Relaxed structures: amorphous La50Sr50 oxide

A learned potential made each cell by melting and quenching, and DFT then relaxed it at 0 K.

A cell of the glass, with its volume free (La22O55Sr22), relaxed in r2SCAN+rVV10:
99
Lattice="12.3729 0 0 0 12.3729 0 0 0 12.3729" pbc="T T T"
O 6.858 4.49 0.235
O 1.997 3.976 0.27
La 4.376 4.375 0.397
O 10.559 10.403 0.382
Sr 1.402 6.457 0.529
Sr 7.564 10.492 0.455
La 10.466 0.362 0.673
O 4.987 1.969 0.704
O 3.737 6.694 0.716
Sr 7.85 6.595 1.092
O 5.193 10.391 1.057
O 1.634 12.034 1.099
O 8.17 0.355 1.225
O 12.112 2.272 1.782
O 0.224 8.552 1.809
O 8.355 8.986 2.342
La 10.561 9.584 2.532
Sr 3.492 11.199 2.699
Sr 1.753 3.673 2.768
O 4.305 4.19 2.817
O 10.195 6.172 2.796
La 4.93 1.864 2.995
O 1.779 6.07 2.99
O 10.568 11.868 2.989
Sr 0.564 0.42 3.135
O 6.472 6.765 3.074
La 3.963 6.926 3.069
Sr 10.647 3.727 3.164
Sr 6.191 9.523 3.47
La 8.297 0.529 3.585
O 2.768 1.664 3.609
O 3.775 9.105 3.691
O 5.776 12.023 3.82
La 12.25 6.939 3.871
O 6.872 2.49 4.141
La 8.581 7.138 4.253
Sr 6.026 4.844 4.479
O 9.755 2.083 4.594
O 0.07 4.458 4.719
O 1.816 11.561 4.71
O 10.427 8.494 5.075
O 4.381 6.297 5.412
O 7.357 8.621 5.537
O 8.268 5.177 5.667
O 1.111 7.702 5.712
La 2.468 9.694 5.685
O 8.36 12.078 5.721
Sr 2.233 5.591 5.845
Sr 2.424 1.33 5.983
Sr 10.761 0.472 6.22
La 8.149 2.801 6.2
La 5.848 12.033 6.226
O 4.533 10.07 6.566
La 8.839 9.997 6.661
Sr 5.473 7.849 6.931
O 0.337 1.447 6.983
La 12.095 3.702 6.992
O 6.569 1.619 7.347
Sr 11.899 8.633 7.273
O 3.883 0.39 7.532
O 2.048 3.865 7.466
O 9.995 2.563 7.62
La 9.129 6.303 7.677
O 11.512 6.01 7.754
O 6.946 10.682 7.901
O 10.824 11.051 7.856
O 1.747 10.096 7.961
O 6.999 6.615 8.395
O 9.534 8.488 8.461
La 4.156 10.791 8.843
Sr 0.913 12.33 8.849
Sr 4.845 2.058 9.068
Sr 7.584 0.201 9.246
O 4.692 8.609 9.332
Sr 2.156 8.335 9.573
Sr 7.228 8.822 9.587
La 2.23 4.165 9.78
O 9.232 5.304 9.823
La 9.879 3.108 9.92
O 7.441 2.747 10.093
Sr 11.569 6.309 10.11
La 10.52 10.291 10.094
O 12.207 3.602 10.157
O 5.422 12.371 10.2
O 4.57 4.287 10.343
La 6.756 5.319 10.283
O 2.397 1.615 10.442
O 1.563 6.201 10.456
O 12.236 8.728 10.459
O 8.393 10.778 10.627
O 11.968 12.209 11.015
O 2.735 10.159 11.103
O 6.857 7.483 11.552
La 0.716 2.087 11.937
Sr 4.646 8.573 11.913
Sr 3.836 0.003 11.973
O 9.664 2.219 12.004
La 7.265 2.216 12.298
La 0.732 10.215 12.34

A cell of the glass, with its volume free (La22O55Sr22), relaxed in r2SCAN+rVV10:
99
Lattice="12.2878 0 0 0 12.2878 0 0 0 12.2878" pbc="T T T"
O 11.198 8.372 0.303
La 3.309 4.706 0.359
La 11.881 3.495 0.575
O 12.027 0.223 0.666
O 8.494 10.981 0.73
La 1.999 0.885 1.097
La 5.456 1.691 1.061
Sr 6.467 7.114 1.162
O 10.313 5.156 1.301
La 8.389 3.781 1.365
Sr 3.396 10.023 1.408
O 9.947 2.224 1.748
La 0.022 6.857 1.663
O 1.418 4.944 1.891
O 4.514 5.908 2.017
Sr 9.79 9.237 1.97
O 4.867 11.949 1.971
O 3.787 2.924 2.207
O 1.76 8.414 2.211
O 0.554 2.193 2.51
O 7.546 8.624 2.57
Sr 7.01 10.89 2.731
O 6.759 2.542 2.823
O 7.494 5.488 2.798
O 1.967 11.529 2.839
La 11.213 0.533 2.964
O 11.227 10.505 3.35
O 10.884 7.314 3.494
La 5.489 4.438 3.61
La 1.957 3.506 3.687
La 3.39 7.252 3.715
O 4.306 9.534 3.732
Sr 10.273 4.936 3.825
O 8.843 12.15 3.889
La 0.925 9.746 4.139
La 3.866 11.921 4.213
La 7.887 7.333 4.392
La 7.682 1.564 4.765
O 3.423 5.041 4.943
O 5.627 6.99 4.987
O 9.232 3.163 5.114
O 0.134 4.428 5.14
O 1.677 7.644 5.167
O 11.762 0.413 5.348
O 2.984 1.684 5.366
O 5.843 0.034 5.533
La 9.924 10.697 5.503
O 7.852 9.299 5.74
O 6.157 3.832 5.773
Sr 11.663 6.996 5.886
O 9.282 6.22 5.998
Sr 5.327 9.299 5.998
O 2.572 10.784 5.956
Sr 11.244 2.631 6.228
O 11.796 9.421 6.318
La 1.385 0.406 6.66
La 4.906 2.046 6.827
La 1.828 4.64 6.842
La 4.967 5.82 6.931
La 8.215 4.304 7.051
Sr 1.929 8.672 7.328
O 9.459 11.598 7.49
O 7.286 1.962 7.678
O 4.181 7.873 7.709
Sr 8.383 7.974 7.788
O 3.853 3.91 7.94
Sr 7.001 11.644 7.866
O 0.896 2.776 7.979
O 10.025 3.484 8.09
O 0.82 6.201 8.076
O 6.894 6.042 8.181
Sr 11.458 10.188 8.688
O 4.461 0.81 8.779
O 1.149 12.007 8.753
Sr 9.473 1.228 8.882
O 6.782 9.507 8.973
Sr 11.772 4.21 9.448
O 9.869 8.563 9.528
Sr 2.948 2.501 9.709
Sr 3.075 10.999 9.659
O 1.31 9.266 9.772
Sr 5.661 7.467 9.861
Sr 6.356 2.021 10.043
O 7.772 0.068 10.189
Sr 1.618 6.996 10.279
Sr 0.143 0.884 10.546
O 10.608 11.535 10.563
La 8.361 9.976 10.706
O 10.7 2.481 10.956
O 3.811 6.504 11.272
Sr 10.008 6.869 11.258
O 12.27 5.602 11.443
O 7.611 7.741 11.474
O 4.531 2.883 11.557
O 1.51 2.623 11.697
Sr 0.156 10.259 11.898
O 2.429 11.452 11.888
La 9.365 0.647 12.156
O 7.47 2.272 12.199

A cell of the glass, with its volume free (La22O55Sr22), relaxed in r2SCAN+rVV10:
99
Lattice="12.347 0 0 0 12.347 0 0 0 12.347" pbc="T T T"
O 6.602 10.448 0.068
O 11.934 0.273 0.444
O 7.981 4.075 0.387
O 9.466 10.684 0.41
O 3.219 0.572 0.591
O 10.974 4.455 0.773
La 6.199 5.631 0.88
La 2.734 8.05 0.851
Sr 0.932 4.665 1.303
La 8.086 9.183 1.467
Sr 5.058 11.558 1.453
O 4.927 3.645 1.688
La 1.575 11.343 1.781
O 7.963 0.278 1.958
Sr 6.977 2.476 1.977
O 4.598 6.892 1.952
O 1.256 6.945 2.137
O 9.251 7.227 2.193
O 3.414 9.913 2.216
La 10.336 12.179 2.232
O 11.923 10.178 2.476
Sr 3.341 1.979 2.583
La 11.473 7.757 2.597
Sr 9.901 4.202 2.999
O 2.125 3.929 3.415
O 6.913 9.715 3.427
O 10.804 1.845 3.475
O 5.081 0.547 3.587
O 7.486 4.105 3.594
Sr 4.434 4.958 3.631
O 1.781 0.389 3.709
Sr 4.795 8.613 3.737
O 11.435 5.691 4.001
O 9.58 11.131 4.249
Sr 1.403 6.016 4.328
La 7.165 11.99 4.259
Sr 0.671 2.397 4.688
Sr 11.914 10.56 5.024
O 3.45 6.997 5.079
O 0.116 8.194 5.16
La 8.278 8.912 5.307
La 3.395 12.197 5.433
Sr 10.092 0.939 5.618
O 4.116 9.982 5.604
O 7.792 1.399 5.735
La 7.391 3.692 5.803
O 5.127 4.27 5.846
O 6.798 7.357 6.075
La 2.193 8.848 6.239
Sr 11.127 6.406 6.331
O 7.418 10.657 6.375
O 1.561 11.079 6.391
O 2.381 1.711 6.506
O 11.62 2.389 6.754
O 9.202 4.861 6.867
La 4.731 6.385 6.866
O 11.123 11.725 7.134
O 9.541 8.088 7.223
La 4.31 2.755 7.6
Sr 5.425 9.78 7.566
O 4.976 0.102 7.768
Sr 7.361 0.446 7.946
La 0.698 0.565 7.87
O 3.294 8.06 8.011
O 6.705 2.937 8.175
La 8.177 6.502 8.173
O 3.623 4.871 8.336
La 10.601 3.513 8.457
O 12.036 5.367 8.524
Sr 10.074 10.114 8.456
O 6.177 7.423 8.891
Sr 1.641 3.969 9.53
O 3.343 2.129 9.649
O 1.999 11.889 9.592
O 12.197 2.254 9.689
O 11.965 9.082 9.653
O 7.929 10.873 9.668
Sr 2.172 9.549 9.873
La 4.303 0.004 9.988
O 9.129 5.199 9.993
Sr 4.162 6.488 9.985
O 4.607 9.99 10.019
La 12.249 6.981 10.294
O 9.031 1.792 10.409
La 7.322 3.392 10.442
La 6.64 9.107 10.57
O 2.064 7.037 11.025
O 5.469 4.876 11.237
Sr 1.398 1.076 11.345
O 6.121 1.325 11.32
La 8.033 12.246 11.647
Sr 10.913 2.412 11.827
Sr 4.115 2.946 11.85
O 1.735 3.445 11.883
Sr 11.602 10.056 11.952
O 7.429 7.515 12.185
La 9.461 6.002 12.306
O 11.232 7.588 12.318
O 1.63 9.863 12.271

A cell of the glass, with its volume free (La22O55Sr22), relaxed in r2SCAN+rVV10:
99
Lattice="12.4351 0 0 0 12.4351 0 0 0 12.4351" pbc="T T T"
La 3.11 0.162 0.323
La 0.116 10.235 0.399
La 11.777 1.418 0.543
Sr 9.925 5.384 0.546
La 8.879 8.934 0.882
O 3.705 2.438 1.008
Sr 6.314 11.296 0.997
O 6.595 1.217 1.059
O 1.669 8.619 1.208
O 1.005 12.203 1.284
La 8.403 2.536 1.404
O 12.186 5.907 1.85
O 10.946 9.064 1.785
Sr 5.985 7.547 2.203
O 9.976 1.051 2.333
O 8.684 7.121 2.434
O 4.396 9.197 2.426
O 4.11 12.265 2.371
O 0.31 2.383 2.52
O 9.702 4.012 2.706
O 7.442 9.908 2.691
La 5.011 1.937 2.902
Sr 1.334 4.471 3.137
La 11.178 7.302 3.267
Sr 1.752 0.626 3.434
Sr 2.25 8.599 3.566
O 6.494 3.572 3.735
Sr 8.767 11.978 3.826
La 11.058 2.412 4.015
La 8.183 5.214 3.997
La 4.98 10.858 4.109
O 6.392 0.364 4.35
O 3.239 2.874 4.384
O 2.639 6.216 4.423
O 6.332 6.631 4.52
La 7.9 8.594 4.584
La 4.577 4.984 4.914
O 2.76 10.89 4.874
O 0.14 8.121 4.96
O 12.36 4.272 5.212
O 0.206 0.858 5.307
O 9.622 7.018 5.285
O 9.392 10.158 5.401
O 9.412 1.245 5.498
Sr 7.255 2.251 5.793
O 6.247 9.68 5.777
O 8.265 4.352 6.092
Sr 1.634 2.831 6.392
La 1.256 6.404 6.464
La 10.925 8.782 6.567
Sr 10.464 4.949 6.714
La 1.498 11.559 6.699
O 4.973 4.978 7.009
La 10.925 1.015 7.295
Sr 7.051 6.158 7.348
Sr 8.004 10.905 7.285
Sr 4.691 9.118 7.563
O 2.582 7.828 7.705
O 11.633 6.859 7.752
O 12.367 10.326 7.906
O 0.807 1.131 7.991
O 1.687 4.667 8.002
O 10.585 3.041 8.268
O 3.016 11.037 8.413
O 9.233 8.966 8.478
O 6.196 10.627 8.748
O 9.536 12.245 8.702
Sr 3.724 5.898 8.98
O 5.787 7.377 9.064
O 8.378 5.598 9.278
La 1.574 9.047 9.441
Sr 0.008 3.778 9.548
La 4.881 12.203 9.605
Sr 10.762 10.408 9.705
La 10.241 6.994 9.772
Sr 8.786 3.375 9.905
O 6.957 1.347 10.014
Sr 1.227 0.282 10.109
Sr 7.122 9.102 10.244
O 3.54 1.339 10.726
O 11.996 8.642 10.84
La 8.8 0.238 10.876
O 4.77 4.695 10.883
O 2.594 7.501 10.871
O 11.377 5.399 11.012
La 6.627 6.068 11.054
O 0.73 2.301 11.336
O 1.974 10.566 11.338
O 11.386 11.96 11.46
Sr 2.75 3.485 11.612
Sr 5.711 2.601 11.651
O 8.849 7.353 11.656
O 4.756 11.139 11.674
O 9.689 2.148 11.905
O 8.183 10.701 11.856
O 7.672 4.239 12.22
Sr 0.616 6.863 12.211
O 5.939 8.018 12.331
La 3.641 8.989 12.389

A cell of the glass, with its volume free (La22O55Sr22), relaxed in r2SCAN+rVV10:
99
Lattice="12.2463 0 0 0 12.2463 0 0 0 12.2463" pbc="T T T"
Sr 7.093 10.764 0.168
La 10.133 0.895 0.267
Sr 1.231 2.385 0.57
O 9 3.327 0.644
Sr 11.51 8.738 0.617
La 6.537 2.091 0.684
La 4.005 11.522 0.989
O 5.345 4.149 1.075
La 2.351 5.465 1.285
Sr 5.192 7.644 1.267
O 8.102 0.489 1.449
La 7.554 5.222 1.351
O 9.824 6.41 1.456
O 0.076 4.263 1.737
Sr 0.648 11.325 1.671
O 0.669 7.133 1.824
La 8.75 8.433 2.433
O 5.182 0.901 2.534
O 11.705 1.068 2.474
O 6.903 9.934 2.607
O 6.993 6.946 2.849
O 2.724 10.674 2.807
O 3.481 6.968 2.882
O 11.207 9.742 2.893
Sr 9.405 2.521 2.953
O 2.626 3.919 3.11
La 11.353 5.911 3.189
O 7.375 3.699 3.267
Sr 4.941 3.277 3.376
La 1.865 8.526 3.402
La 6.878 11.997 3.724
La 0.79 2.717 3.965
O 9.557 7.302 4.432
Sr 10.963 11.961 4.366
O 8.841 0.706 4.486
O 10.898 3.787 4.486
Sr 5.529 8.671 4.474
O 0.586 6.97 4.758
Sr 7.472 5.515 4.852
La 2.895 5.676 5.008
Sr 3.176 11.466 4.962
Sr 11.271 8.735 5.238
O 5.517 10.976 5.391
O 1.725 1.075 5.506
O 3.321 8.292 5.476
O 1.296 4.136 5.614
O 4.981 4.599 5.61
O 0.91 10.181 5.573
O 6.56 7.416 6.147
Sr 9.316 2.369 6.226
La 11.612 5.134 6.585
O 11.065 0.8 6.754
O 9.207 4.966 6.899
Sr 8.772 7.358 6.953
La 0.637 11.824 7.244
O 2.548 6.196 7.347
O 11.457 7.443 7.294
La 1.794 8.391 7.316
Sr 2.12 2.744 7.357
La 4.954 6.569 7.531
Sr 5.603 3.155 7.59
Sr 5.053 10.678 8.015
O 7.878 2.401 8.058
O 0.152 3.871 8.259
O 4.978 0.906 8.409
O 2.501 10.357 8.558
O 3.788 3.837 8.969
O 6.418 5.696 8.999
O 4.747 8.361 8.964
O 9.053 8.407 9.031
O 11.647 10.375 8.959
O 1.285 1.001 9.077
Sr 11.265 1.978 9.182
Sr 8.4 4.464 9.252
La 11.196 7.667 9.487
La 7.013 0.908 9.623
Sr 1.792 5.167 9.576
O 1.275 7.598 9.664
O 7.187 10.749 9.779
La 9.547 10.525 10.082
O 10.505 5.597 10.169
Sr 6.947 8.085 10.197
Sr 3.542 1.667 10.27
O 9.292 0.611 10.406
La 1.04 11.222 10.491
O 6.526 3.034 10.733
La 3.17 8.595 10.761
La 5.018 4.851 10.984
O 11.526 2.485 11.511
O 5.476 0.466 11.72
O 2.536 3.934 11.659
O 3.594 6.659 11.846
O 6.618 6.449 11.938
O 11.372 11.243 11.9
O 2.263 0.337 12.192
La 10.799 4.59 12.179
O 9.045 9.29 12.203
O 4.902 9.619 12.194
O 1.577 9.706 12.203

A cell of the glass, with its volume free (La22O55Sr22), relaxed in r2SCAN+rVV10:
99
Lattice="12.2316 0 0 0 12.2316 0 0 0 12.2316" pbc="T T T"
O 3.116 2.644 0.183
O 0.524 11.019 0.192
La 10.936 0.302 0.256
O 0.789 7.865 0.35
O 9.773 8.217 0.559
Sr 2.485 9.731 0.711
La 4.637 4.598 0.819
Sr 8.032 10.452 0.925
O 0.191 4.683 1.015
La 2.028 0.829 1.093
Sr 7.642 6.865 1.095
La 5.622 0.91 1.316
O 9.201 4.852 1.291
La 11.532 9.277 1.548
La 1.532 6.188 1.979
O 0.034 1.452 2.136
O 10.132 11.189 2.114
Sr 10.914 3.384 2.244
O 5.903 5.784 2.404
O 6.306 11.047 2.698
O 6.708 2.25 2.829
O 3.628 1.133 2.912
O 3.143 4.759 2.871
O 1.836 10.459 2.946
O 12.132 7.643 3.122
Sr 7.636 4.508 3.365
Sr 3.986 11.165 3.807
Sr 1.782 2.943 3.926
Sr 11.665 12.14 3.858
O 8.36 6.939 3.997
Sr 7.256 9.084 4.123
Sr 7.731 0.417 4.164
O 11.93 4.306 4.248
Sr 4.587 6.14 4.393
Sr 4.88 2.768 4.461
Sr 10.611 6.411 4.518
Sr 1.142 8.932 4.654
O 9.868 1.296 4.793
O 2.706 7.345 5.243
O 6.22 4.49 5.434
O 0.773 1.367 5.53
O 7.995 10.721 5.723
O 6.218 1.386 5.859
La 10.987 2.956 5.924
O 5.965 8.16 5.856
O 11.827 10.519 5.85
O 3.038 3.765 6.031
O 3.606 10.898 6.119
Sr 7.545 6.285 6.297
Sr 1.397 5.701 6.424
O 9.362 4.603 6.479
O 11.558 7.023 6.677
La 1.446 11.658 6.816
Sr 9.928 11.978 6.82
La 7.415 3.008 7.225
Sr 3.741 8.521 7.198
La 5.147 0.063 7.357
La 7.353 9.418 7.534
Sr 1.878 2.43 7.678
La 11.401 9.031 7.715
O 12.098 3.827 7.77
Sr 4.296 4.76 7.949
O 9.291 1.735 8.119
O 1.299 9.671 8.201
O 8.672 7.566 8.252
O 0.039 0.488 8.386
O 6.694 4.905 8.357
O 2.675 6.516 8.359
La 10.446 5.723 8.511
O 3.198 0.454 8.566
O 9.403 10.373 8.552
O 6.197 1.731 8.852
O 5.571 8.423 8.923
O 6.402 11.1 8.893
La 11.179 2.245 9.525
O 3.129 3.385 9.526
O 11.459 7.663 9.766
La 6.806 6.637 9.866
La 8.086 0.241 9.984
Sr 1.562 11.482 10.133
La 1.75 7.501 10.23
O 11.54 4.566 10.406
La 4.411 1.726 10.464
La 9.404 8.859 10.479
O 9.019 6.027 10.613
O 3.043 9.262 10.688
La 5.306 10.019 10.664
O 0.531 1.546 11.242
O 9.52 1.796 11.215
La 1.527 3.882 11.257
O 9.523 11.047 11.351
O 7.147 8.724 11.494
Sr 7.999 3.757 11.608
O 6.639 11.871 11.741
O 6.299 5.575 11.776
O 5.913 2.652 12.046
O 3.607 11.9 11.962
O 2.718 5.769 12.064
La 10.818 6.049 12.076
